Relaxed surfaces of Ni2Si3 (P63/mmc)

Miller indices refer to the conventional cell with roughly a = 3.7 Å, c = 11.2 Å. A slab's termination, or an adsorbate's site, needn't be the most stable one. Unless it was free, the lattice is the bulk crystal's, which may come from another functional.

A (0001) slab with S added as an adsorbate (Ni12SSi18), relaxed in RPBE with the first 15 atoms held:
31
Lattice="0 6.4245 0 -5.5638 3.2123 0 0 0 23.8149" pbc="T T F"
Si -1.855 1.071 5.989
Si -3.709 4.283 5.989
Si 0 4.283 5.989
Ni -3.709 2.142 6.626
Ni 0 2.142 6.626
Ni -1.855 5.354 6.626
Si 0 0 7.815
Si -1.855 3.212 7.815
Si -3.709 6.425 7.815
Ni -3.709 2.142 9.047
Ni 0 2.142 9.047
Ni -1.855 5.354 9.047
Si -1.855 1.071 9.936
Si -3.709 4.283 9.936
Si 0 4.283 9.936
Si -3.709 2.142 11.369
Si -0.011 2.134 11.381
Si -1.844 5.346 11.381
Ni -3.709 4.295 12.246
Ni -5.535 7.477 12.271
Ni -1.883 7.477 12.271
Si -1.856 3.207 13.351
Si -5.562 9.632 13.351
Si -3.709 6.361 13.508
Ni -3.709 4.13 14.643
Ni -1.71 1.109 14.719
Ni -0.145 4.321 14.719
Si -3.709 8.346 15.215
Si -5.449 5.463 15.525
Si -1.97 5.463 15.525
S -3.709 4.777 16.837

A (0001) slab with S added as an adsorbate (Ni12SSi18), relaxed in RPBE with the first 15 atoms held:
31
Lattice="0 6.4245 0 -5.5638 3.2123 0 0 0 23.8149" pbc="T T F"
Si -1.855 1.071 5.989
Si -3.709 4.283 5.989
Si 0 4.283 5.989
Ni -3.709 2.142 6.626
Ni 0 2.142 6.626
Ni -1.855 5.354 6.626
Si 0 0 7.815
Si -1.855 3.212 7.815
Si -3.709 6.425 7.815
Ni -3.709 2.142 9.047
Ni 0 2.142 9.047
Ni -1.855 5.354 9.047
Si -1.855 1.071 9.936
Si -3.709 4.283 9.936
Si 0 4.283 9.936
Si -3.691 2.143 11.374
Si -0.011 2.148 11.37
Si -1.846 5.337 11.374
Ni -3.762 4.314 12.255
Ni -1.841 7.429 12.276
Ni -5.5 7.516 12.276
Si -1.857 3.213 13.088
Si -5.55 3.233 13.509
Si -3.72 6.403 13.509
Ni -1.917 1.418 14.736
Ni -3.439 4.127 14.671
Ni -0.332 4.164 14.736
Si -1.876 5.713 15.347
Si -4.031 8.405 15.347
Si -5.412 5.266 15.481
S -4.019 4.462 16.885

A (0001) slab with S added as an adsorbate (Ni12SSi18), relaxed in RPBE with the first 15 atoms held:
31
Lattice="0 6.4245 0 -5.5638 3.2123 0 0 0 23.8149" pbc="T T F"
Si -1.855 1.071 5.989
Si -3.709 4.283 5.989
Si 0 4.283 5.989
Ni -3.709 2.142 6.626
Ni 0 2.142 6.626
Ni -1.855 5.354 6.626
Si 0 0 7.815
Si -1.855 3.212 7.815
Si -3.709 6.425 7.815
Ni -3.709 2.142 9.047
Ni 0 2.142 9.047
Ni -1.855 5.354 9.047
Si -1.855 1.071 9.936
Si -3.709 4.283 9.936
Si 0 4.283 9.936
Si -0.007 2.145 11.379
Si -1.848 5.358 11.379
Si -3.709 8.558 11.379
Ni -3.709 4.283 12.213
Ni -1.855 1.071 12.286
Ni 0 4.283 12.286
Si -1.846 3.208 13.463
Si -3.709 6.434 13.463
Si -0.008 6.42 13.463
Ni -3.709 4.283 14.523
Ni -1.855 1.071 14.75
Ni 0 4.283 14.75
Si -3.709 2.165 15.453
Si -5.543 5.342 15.453
Si -1.875 5.342 15.453
S -3.709 4.283 16.765
